Relaxed crystal structures

RbZnPO4 (P21), relaxed in r2SCAN+rVV10:
{"group": "P2_1", "cell": {"a": 8.84, "b": 5.394, "c": 8.743, "beta": 90.2}, "sites": [["Rb", "2a", 0.0048, 0, 0.3149], ["Rb", "2a", 0.4895, 0.4591, 0.8094], ["Zn", "2a", 0.1694, 0.0112, 0.9057], ["Zn", "2a", 0.3272, 0.4627, 0.4246], ["P", "2a", 0.1888, 0.5086, 0.0998], ["P", "2a", 0.3076, 0.9729, 0.5782], ["O", "2a", 0.0332, 0.4765, 0.1764], ["O", "2a", 0.1958, 0.3655, 0.947], ["O", "2a", 0.219, 0.2144, 0.5456], ["O", "2a", 0.2237, 0.7575, 0.4986], ["O", "2a", 0.2205, 0.7869, 0.0715], ["O", "2a", 0.3126, 0.4052, 0.207], ["O", "2a", 0.3181, 0.9266, 0.752], ["O", "2a", 0.4661, 1.0024, 0.5106]]}

LiZnPO4 (R3), relaxed in r2SCAN+rVV10:
{"group": "R3", "cell": {"a": 13.595, "c": 9.057}, "sites": [["Zn", "9b", 0.0162, 0.2095, 0.0846], ["Li", "9b", 0.021, 0.213, 0.4172], ["Li", "9b", 0.9862, 0.7941, 0.9145], ["Zn", "9b", 0.9806, 0.7867, 0.582], ["P", "9b", 0.2112, 0.1977, 0.2477], ["P", "9b", 0.7897, 0.803, 0.7494], ["O", "9b", 0.1093, 0.2185, 0.251], ["O", "9b", 0.3211, 0.3139, 0.2481], ["O", "9b", 0.2075, 0.1291, 0.3861], ["O", "9b", 0.2036, 0.1313, 0.1069], ["O", "9b", 0.8936, 0.7859, 0.7506], ["O", "9b", 0.6828, 0.6846, 0.7469], ["O", "9b", 0.7932, 0.8708, 0.6109], ["O", "9b", 0.793, 0.8683, 0.8901]]}

LiZnPS4 (I-4), relaxed in r2SCAN+rVV10:
{"group": "I-4", "cell": {"a": 5.378, "c": 9.526}, "sites": [["P", "2a", 0, 0, 0], ["Li", "2b", 0, 0, 0.5], ["Zn", "2c", 0, 0.5, 0.25], ["S", "8g", 0.2312, 0.2037, 0.1274]]}

LiZnPS4 (I-4), relaxed in r2SCAN+rVV10:
{"group": "I-4", "cell": {"a": 5.729, "c": 8.909}, "sites": [["P", "2a", 0, 0, 0], ["Li", "2d", 0, 0.5, 0.75], ["Zn", "2c", 0, 0.5, 0.25], ["S", "8g", 0.213, 0.2251, 0.1152]]}

NaZnPS4 (I-4), relaxed in r2SCAN+rVV10:
{"group": "I-4", "cell": {"a": 6.03, "c": 8.18}, "sites": [["P", "2a", 0, 0, 0], ["Na", "2b", 0, 0, 0.5], ["Zn", "2c", 0, 0.5, 0.25], ["S", "8g", 0.1978, 0.1987, 0.1419]]}

KZnPS4 (I-4), relaxed in r2SCAN+rVV10:
{"group": "I-4", "cell": {"a": 6.426, "c": 7.979}, "sites": [["P", "2a", 0, 0, 0], ["K", "2b", 0, 0, 0.5], ["Zn", "2c", 0, 0.5, 0.25], ["S", "8g", 0.1708, 0.2017, 0.1449]]}

NaZnPS4 (I-4), relaxed in r2SCAN+rVV10:
{"group": "I-4", "cell": {"a": 6.19, "c": 8.547}, "sites": [["P", "2a", 0, 0, 0], ["Na", "2d", 0, 0.5, 0.75], ["Zn", "2c", 0, 0.5, 0.25], ["S", "8g", 0.1804, 0.2298, 0.1142]]}

LiCdPS4 (I-4), relaxed in r2SCAN+rVV10:
{"group": "I-4", "cell": {"a": 5.952, "c": 9.088}, "sites": [["P", "2a", 0, 0, 0], ["Li", "2d", 0, 0.5, 0.75], ["Cd", "2c", 0, 0.5, 0.25], ["S", "8g", 0.2199, 0.2017, 0.1124]]}

KZnPS4 (I222), relaxed in r2SCAN+rVV10:
{"group": "I222", "cell": {"a": 7.553, "b": 7.857, "c": 5.842}, "sites": [["P", "2a", 0, 0, 0], ["Zn", "2c", 0, 0, 0.5], ["K", "2d", 0, 0.5, 0], ["S", "8k", 0.1521, 0.1483, 0.2142]]}

CsZnPS4 (I222), relaxed in r2SCAN+rVV10:
{"group": "I222", "cell": {"a": 8.201, "b": 8.536, "c": 5.841}, "sites": [["P", "2a", 0, 0, 0], ["Zn", "2c", 0, 0, 0.5], ["Cs", "2d", 0, 0.5, 0], ["S", "8k", 0.1405, 0.136, 0.2139]]}

CsZnPS4 (I-4), relaxed in r2SCAN+rVV10:
{"group": "I-4", "cell": {"a": 8.064, "c": 5.767}, "sites": [["Cs", "2a", 0, 0, 0], ["Zn", "2c", 0, 0.5, 0.25], ["P", "2d", 0, 0.5, 0.75], ["S", "8g", 0.0974, 0.3199, 0.5371]]}

RbZnAsO4 (P21), relaxed in r2SCAN:
{"group": "P2_1", "cell": {"a": 9.07, "b": 5.612, "c": 9.022, "beta": 89.56}, "sites": [["Rb", "2a", -0.0002, 0, 0.3169], ["Rb", "2a", 0.4938, 0.4756, 0.817], ["Zn", "2a", 0.1739, 0.015, 0.9014], ["Zn", "2a", 0.3276, 0.466, 0.4238], ["As", "2a", 0.1871, 0.5128, 0.0992], ["As", "2a", 0.3102, 0.9734, 0.5707], ["O", "2a", 0.0214, 0.4721, 0.1824], ["O", "2a", 0.1997, 0.359, 0.9377], ["O", "2a", 0.2152, 0.2263, 0.5357], ["O", "2a", 0.218, 0.7485, 0.4877], ["O", "2a", 0.2179, 0.8075, 0.0692], ["O", "2a", 0.3218, 0.4112, 0.2113], ["O", "2a", 0.3235, 0.926, 0.7555], ["O", "2a", 0.4781, 0.0053, 0.4921]]}

RbZnPS4 (I-4), relaxed in r2SCAN+rVV10:
{"group": "I-4", "cell": {"a": 7.852, "c": 5.766}, "sites": [["Rb", "2a", 0, 0, 0], ["Zn", "2c", 0, 0.5, 0.25], ["P", "2d", 0, 0.5, 0.75], ["S", "8g", 0.11, 0.3207, 0.5372]]}

CsZnPS4 (P4/n), relaxed in r2SCAN+rVV10:
{"group": "P4/n", "origin": 1, "cell": {"a": 8.141, "c": 5.778}, "sites": [["P", "2a", 0, 0, 0], ["Zn", "2b", 0, 0, 0.5], ["Cs", "2c", 0, 0.5, 0.2233], ["S", "8g", 0.093, 0.8207, 0.7857]]}

CsZnPS4 (P21), relaxed in r2SCAN+rVV10:
{"group": "P2_1", "cell": {"a": 10.924, "b": 6.579, "c": 10.069, "beta": 87.56}, "sites": [["Cs", "2a", 1.0144, 0, 0.3277], ["Cs", "2a", 0.4747, 0.3387, 0.8196], ["Zn", "2a", 0.1509, -0.0293, 0.9], ["Zn", "2a", 0.3325, 0.4233, 0.4212], ["P", "2a", 0.1775, 0.4853, 0.1063], ["P", "2a", 0.3171, 0.9435, 0.575], ["S", "2a", 0.0213, 0.474, 0.2285], ["S", "2a", 0.1591, 0.3419, 0.9294], ["S", "2a", 0.2179, 0.2084, 0.5655], ["S", "2a", 0.2286, 0.7331, 0.4635], ["S", "2a", 0.2209, 0.7901, 0.0818], ["S", "2a", 0.3226, 0.3467, 0.1954], ["S", "2a", 0.3239, 0.8538, 0.7696], ["S", "2a", 0.4838, 0.0302, 0.4968]]}
